Relaxed structures from a DFT study of the reaction O-AlMe2* + H → O-AlMe(CH2)* + H2 (hydrogen abstraction by a radical; following O-H* + AlMe3 → O-AlMe2* + CH4; the grafted Al is bonded to one O and one OH of the surface) on α-cristobalite SiO2(101) with 4.9 single silanols per nm²

They can include metastable forms and reference structures, such as a clean host or a free molecule. Learned potentials proposed many of the starting structures, and made any amorphous part.

A slab (AlC2H20O64Si32, net moment 1 μB), relaxed in r2SCAN+rVV10 with the first 40 atoms held:
119
Lattice="12.8567 0 0 -2.0524 12.6918 0 0 0 25" pbc="T T F"
H 7.08 2.814 6
H 3.353 5.987 6
H -0.375 9.16 6
H 8.755 12.333 6
H 1.73 0.184 6.474
H 10.859 3.357 6.474
H 7.132 6.53 6.474
H 3.405 9.703 6.474
O 5.86 1.102 7.332
O 2.133 4.275 7.332
O 11.262 7.448 7.332
O 7.535 10.621 7.332
Si 6.589 2.542 7.355
Si 2.862 5.715 7.355
Si -0.866 8.888 7.355
Si 8.264 12.061 7.355
Si 2.254 0.295 7.843
O 9.267 0.518 7.774
Si 11.383 3.467 7.843
O 5.539 3.691 7.774
Si 7.656 6.64 7.843
O 1.812 6.864 7.774
Si 3.929 9.813 7.843
O 10.941 10.037 7.774
O 0 2.816 7.898
O 9.129 5.989 7.898
O 5.402 9.162 7.898
O 1.675 12.335 7.898
Si 5.232 0.017 8.345
O 2.383 1.84 8.29
Si 1.505 3.19 8.345
O 11.512 5.013 8.29
Si 10.634 6.363 8.345
O 7.785 8.186 8.29
Si 6.907 9.536 8.345
O 4.058 11.358 8.29
O 7.806 2.577 8.414
O 4.078 5.75 8.414
O 0.351 8.923 8.414
O 9.481 12.096 8.414
Si 9.105 1.718 8.855
O 10.406 2.675 8.865
Si 5.378 4.894 8.856
O 6.681 5.848 8.863
Si 1.65 8.065 8.852
O 2.953 9.02 8.862
Si 10.782 11.236 8.856
O -0.777 12.198 8.861
O 5.222 0.669 9.822
O 1.51 3.838 9.819
O 10.641 7.001 9.826
O 6.947 10.19 9.816
O 1.457 7.477 10.342
O 8.917 1.143 10.359
O 5.195 4.347 10.367
O 10.614 10.653 10.353
O 5.458 8.523 11.192
Si 6.254 9.931 11.238
Si 4.525 0.452 11.26
O 0.026 2.209 11.251
Si 0.821 3.621 11.256
O 9.181 5.359 11.265
Si 9.965 6.778 11.268
O 1.682 11.738 11.251
O 5.22 11.139 11.547
O 3.556 1.69 11.614
O -0.188 4.842 11.573
O 8.95 7.993 11.591
Si 9.38 1.358 11.899
Si 5.645 4.569 11.909
Si 1.916 7.731 11.876
Si 11.074 10.886 11.894
O 3.391 7.122 12.138
O 10.848 0.767 12.179
O 7.111 3.959 12.183
O 2.042 9.297 12.206
O -0.323 10.285 12.198
O -1.686 12.462 12.226
O 9.461 2.921 12.277
O 5.766 6.137 12.29
O 5.729 0.463 12.361
Si 12.404 1.147 12.388
O 1.979 3.658 12.382
Si 8.663 4.319 12.405
O 11.122 6.814 12.399
Si 4.932 7.515 12.358
O 7.388 9.968 12.388
Si 1.233 10.688 12.428
Si -0.406 5.953 12.736
Si 8.725 9.118 12.74
Si 4.983 12.279 12.656
O 8.319 0.539 12.834
Si 3.301 2.809 12.767
O 0.864 6.948 12.827
O 9.988 10.12 12.825
O 4.58 3.799 12.85
O 5.166 8.283 13.786
O 1.604 11.325 13.833
O -0.195 1.804 13.853
O 8.918 4.986 13.868
O -0.757 5.223 14.149
H 4.909 10.538 14.126
O 4.572 11.449 14.061
H 0.719 1.767 14.174
O 2.909 2.135 14.185
H 9.83 4.954 14.188
H 6.052 8.188 14.166
O 8.365 8.405 14.159
H -0.307 4.398 14.358
H 8.79 7.567 14.366
H 3.554 1.55 14.637
Al 2.838 11.568 15.047
H 5.723 1.459 15.329
C 5.001 0.721 15.687
H 3.269 9.138 15.698
C 3.054 10.056 16.256
H 4.511 1.093 16.588
H 2.138 9.867 16.823
H 3.855 10.186 16.987

A slab (AlC2H20O64Si32, net moment 1 μB), relaxed in r2SCAN+rVV10 with the first 40 atoms held:
119
Lattice="12.8567 0 0 -2.0524 12.6918 0 0 0 25" pbc="T T F"
H 7.08 2.814 6
H 3.353 5.987 6
H -0.375 9.16 6
H 8.755 12.333 6
H 1.73 0.184 6.474
H 10.859 3.357 6.474
H 7.132 6.53 6.474
H 3.405 9.703 6.474
O 5.86 1.102 7.332
O 2.133 4.275 7.332
O 11.262 7.448 7.332
O 7.535 10.621 7.332
Si 6.589 2.542 7.355
Si 2.862 5.715 7.355
Si -0.866 8.888 7.355
Si 8.264 12.061 7.355
Si 2.254 0.295 7.843
O 9.267 0.518 7.774
Si 11.383 3.467 7.843
O 5.539 3.691 7.774
Si 7.656 6.64 7.843
O 1.812 6.864 7.774
Si 3.929 9.813 7.843
O 10.941 10.037 7.774
O 0 2.816 7.898
O 9.129 5.989 7.898
O 5.402 9.162 7.898
O 1.675 12.335 7.898
Si 5.232 0.017 8.345
O 2.383 1.84 8.29
Si 1.505 3.19 8.345
O 11.512 5.013 8.29
Si 10.634 6.363 8.345
O 7.785 8.186 8.29
Si 6.907 9.536 8.345
O 4.058 11.358 8.29
O 7.806 2.577 8.414
O 4.078 5.75 8.414
O 0.351 8.923 8.414
O 9.481 12.096 8.414
Si 1.644 8.063 8.847
Si 9.105 1.719 8.856
O 10.407 2.673 8.865
Si 5.377 4.896 8.858
O 6.683 5.846 8.863
O 2.954 9.013 8.866
Si 10.784 11.238 8.854
O -0.776 12.199 8.86
O 5.237 0.659 9.828
O 1.529 3.836 9.819
O 10.639 6.999 9.827
O 6.971 10.158 9.829
O 1.395 7.461 10.322
O 8.912 1.15 10.362
O 5.18 4.374 10.378
O 10.626 10.66 10.352
O 0.053 2.174 11.216
O 5.51 8.47 11.218
O 1.736 11.676 11.234
Si 4.56 0.399 11.269
Si 0.844 3.587 11.252
O 9.214 5.329 11.265
Si 9.984 6.758 11.278
Si 6.307 9.879 11.264
O 3.574 1.616 11.648
O -0.175 4.792 11.584
O 8.964 7.96 11.626
O 5.266 11.09 11.556
Si 1.897 7.67 11.842
Si 9.389 1.347 11.9
Si 5.639 4.565 11.923
Si -1.758 10.884 11.889
O 3.37 7.023 12.006
O 10.865 0.757 12.146
O 7.112 3.957 12.149
O 2.056 9.227 12.204
O -0.298 10.27 12.174
O -1.653 12.458 12.24
O 9.456 2.904 12.309
Si 4.875 7.488 12.341
O 5.759 0.4 12.375
Si 12.418 1.134 12.366
O 1.998 3.6 12.382
Si 8.662 4.308 12.404
O 5.73 6.117 12.38
O 11.155 6.781 12.391
O 7.423 9.902 12.427
Si 1.265 10.632 12.408
Si -0.396 5.902 12.747
Si 5.026 12.229 12.662
O 8.349 0.506 12.835
Si 3.321 2.758 12.773
O 0.883 6.89 12.835
Si 8.789 9.086 12.789
O 10.014 10.136 12.818
O 4.597 3.748 12.852
O 4.982 8.358 13.722
O -0.206 1.83 13.822
O 1.652 11.264 13.813
O 8.854 4.995 13.866
H 5.031 10.474 14.079
O 4.651 11.375 14.064
H 0.693 1.766 14.175
O 2.934 2.107 14.208
H 9.759 5.052 14.2
O -0.737 5.166 14.157
H -0.401 4.271 14.287
H 8.394 7.496 14.306
O 8.684 8.411 14.25
H 4.336 8.238 14.432
H 3.544 1.505 14.65
Al 2.91 11.305 15.022
H 5.381 1.149 15.4
H 2.383 8.784 15.853
C 3.131 9.578 15.906
C 5.027 0.305 16.006
H 4.072 0.59 16.459
H 3.908 9.327 16.629
H 5.736 0.235 16.837

A slab (AlC2H20O64Si32, net moment 1 μB), relaxed in r2SCAN+rVV10 with the first 40 atoms held:
119
Lattice="12.8567 0 0 -2.0524 12.6918 0 0 0 25" pbc="T T F"
H 7.08 2.814 6
H 3.353 5.987 6
H -0.375 9.16 6
H 8.755 12.333 6
H 1.73 0.184 6.474
H 10.859 3.357 6.474
H 7.132 6.53 6.474
H 3.405 9.703 6.474
O 5.86 1.102 7.332
O 2.133 4.275 7.332
O 11.262 7.448 7.332
O 7.535 10.621 7.332
Si 6.589 2.542 7.355
Si 2.862 5.715 7.355
Si -0.866 8.888 7.355
Si 8.264 12.061 7.355
Si 2.254 0.295 7.843
O 9.267 0.518 7.774
Si 11.383 3.467 7.843
O 5.539 3.691 7.774
Si 7.656 6.64 7.843
O 1.812 6.864 7.774
Si 3.929 9.813 7.843
O 10.941 10.037 7.774
O 0 2.816 7.898
O 9.129 5.989 7.898
O 5.402 9.162 7.898
O 1.675 12.335 7.898
Si 5.232 0.017 8.345
O 2.383 1.84 8.29
Si 1.505 3.19 8.345
O 11.512 5.013 8.29
Si 10.634 6.363 8.345
O 7.785 8.186 8.29
Si 6.907 9.536 8.345
O 4.058 11.358 8.29
O 7.806 2.577 8.414
O 4.078 5.75 8.414
O 0.351 8.923 8.414
O 9.481 12.096 8.414
Si 1.645 8.063 8.847
Si 9.105 1.719 8.856
O 10.407 2.673 8.865
Si 5.377 4.895 8.857
O 6.682 5.847 8.864
O 2.954 9.013 8.865
Si 10.784 11.238 8.854
O -0.776 12.199 8.86
O 5.236 0.666 9.823
O 1.529 3.835 9.82
O 10.645 7.002 9.824
O 6.962 10.153 9.834
O 1.398 7.465 10.325
O 8.916 1.154 10.365
O 5.183 4.368 10.375
O 10.62 10.66 10.35
O 0.052 2.178 11.222
O 5.489 8.494 11.249
O 1.743 11.678 11.228
Si 4.555 0.408 11.262
Si 0.846 3.59 11.254
O 9.207 5.335 11.253
Si 9.984 6.761 11.271
Si 6.307 9.891 11.276
O 3.563 1.621 11.637
O -0.172 4.797 11.583
O 8.965 7.965 11.613
O 5.276 11.108 11.573
Si 1.897 7.675 11.847
Si 9.393 1.358 11.903
Si 5.638 4.557 11.92
Si -1.759 10.884 11.886
O 3.368 7.022 12.015
O 10.865 0.763 12.157
O 7.115 3.957 12.153
O 2.057 9.233 12.21
O -0.297 10.271 12.161
O -1.656 12.457 12.237
O 9.465 2.916 12.307
O 5.758 0.425 12.363
Si 12.421 1.136 12.371
O 1.999 3.603 12.386
Si 8.664 4.317 12.398
O 5.729 6.112 12.375
O 11.149 6.781 12.39
Si 4.874 7.481 12.351
O 7.43 9.906 12.432
Si 1.263 10.639 12.403
Si -0.398 5.906 12.745
Si 5.021 12.256 12.664
O 8.345 0.53 12.844
Si 3.318 2.754 12.776
O 0.878 6.898 12.836
Si 8.793 9.082 12.785
O 10.018 10.132 12.819
O 4.597 3.743 12.85
O 4.984 8.328 13.749
O -0.193 1.825 13.828
O 1.632 11.281 13.807
O 8.866 5.014 13.855
H 4.995 10.53 14.132
O 4.616 11.427 14.074
H 0.709 1.763 14.174
O 2.941 2.095 14.206
H 9.772 5.046 14.191
O -0.744 5.168 14.153
O 8.679 8.385 14.236
H -0.397 4.279 14.289
H 8.492 7.441 14.27
H 4.588 7.971 14.549
H 3.568 1.486 14.641
Al 2.872 11.439 15.024
H 2.748 8.936 15.541
H 5.723 1.282 15.628
C 4.958 0.527 15.822
C 3.087 9.815 16.101
H 4.114 9.636 16.438
H 4.327 0.843 16.654
H 2.476 9.848 17.007

A slab (AlC2H20O64Si32, net moment 1 μB), relaxed in r2SCAN+rVV10 with the first 40 atoms held:
119
Lattice="12.8567 0 0 -2.0524 12.6918 0 0 0 25" pbc="T T F"
H 7.08 2.814 6
H 3.353 5.987 6
H -0.375 9.16 6
H 8.755 12.333 6
H 1.73 0.184 6.474
H 10.859 3.357 6.474
H 7.132 6.53 6.474
H 3.405 9.703 6.474
O 5.86 1.102 7.332
O 2.133 4.275 7.332
O 11.262 7.448 7.332
O 7.535 10.621 7.332
Si 6.589 2.542 7.355
Si 2.862 5.715 7.355
Si -0.866 8.888 7.355
Si 8.264 12.061 7.355
Si 2.254 0.294 7.843
O 9.266 0.518 7.774
Si 11.383 3.467 7.843
O 5.539 3.691 7.774
Si 7.656 6.64 7.843
O 1.812 6.864 7.774
Si 3.929 9.813 7.843
O 10.942 10.037 7.774
O 0 2.816 7.898
O 9.129 5.989 7.898
O 5.402 9.162 7.898
O 1.675 12.335 7.898
Si 5.232 0.017 8.345
O 2.383 1.84 8.29
Si 1.505 3.19 8.345
O 11.512 5.013 8.29
Si 10.634 6.363 8.345
O 7.785 8.186 8.29
Si 6.907 9.536 8.345
O 4.058 11.358 8.29
O 7.806 2.577 8.414
O 4.078 5.75 8.414
O 0.351 8.923 8.414
O 9.48 12.096 8.414
Si 1.645 8.063 8.846
Si 9.105 1.718 8.856
O 10.407 2.673 8.866
Si 5.377 4.896 8.858
O 6.683 5.846 8.864
O 2.954 9.013 8.866
Si 10.784 11.238 8.854
O -0.776 12.199 8.861
O 5.238 0.659 9.828
O 1.53 3.837 9.819
O 10.639 7 9.826
O 6.971 10.158 9.83
O 1.396 7.462 10.322
O 8.912 1.151 10.363
O 5.18 4.373 10.377
O 10.623 10.662 10.352
O 0.053 2.175 11.216
O 5.51 8.473 11.22
O 1.737 11.676 11.233
Si 4.561 0.4 11.269
Si 0.844 3.588 11.251
O 9.213 5.331 11.266
Si 9.984 6.759 11.277
Si 6.308 9.881 11.265
O 3.574 1.616 11.648
O -0.175 4.792 11.584
O 8.964 7.961 11.626
O 5.268 11.093 11.558
Si 1.897 7.67 11.843
Si 9.389 1.349 11.901
Si 5.639 4.564 11.922
Si -1.759 10.885 11.889
O 3.37 7.024 12.01
O 10.864 0.758 12.149
O 7.112 3.956 12.15
O 2.055 9.228 12.206
O -0.298 10.271 12.172
O -1.653 12.459 12.242
O 9.457 2.906 12.309
Si 4.877 7.487 12.34
O 5.759 0.402 12.376
Si 12.418 1.135 12.367
O 1.999 3.601 12.381
Si 8.661 4.309 12.405
O 5.731 6.117 12.377
O 11.155 6.782 12.39
O 7.424 9.902 12.428
Si 1.264 10.633 12.407
Si -0.396 5.902 12.746
Si 5.026 12.231 12.664
O 8.348 0.51 12.837
Si 3.32 2.759 12.772
O 0.884 6.89 12.835
Si 8.79 9.087 12.789
O 10.014 10.136 12.82
O 4.597 3.748 12.852
O 4.988 8.354 13.723
O -0.205 1.834 13.821
O 1.65 11.268 13.812
O 8.853 4.996 13.867
H 5.029 10.478 14.086
O 4.649 11.379 14.067
H 0.695 1.771 14.173
O 2.934 2.109 14.208
H 9.758 5.056 14.2
O -0.738 5.166 14.156
H -0.409 4.269 14.283
H 8.386 7.498 14.307
O 8.685 8.41 14.25
H 4.351 8.219 14.439
H 3.544 1.509 14.652
Al 2.904 11.31 15.024
H 5.378 1.152 15.413
H 2.398 8.772 15.822
C 3.126 9.581 15.906
C 5.015 0.306 16.012
H 4.053 0.591 16.453
H 3.893 9.336 16.643
H 5.712 0.235 16.853
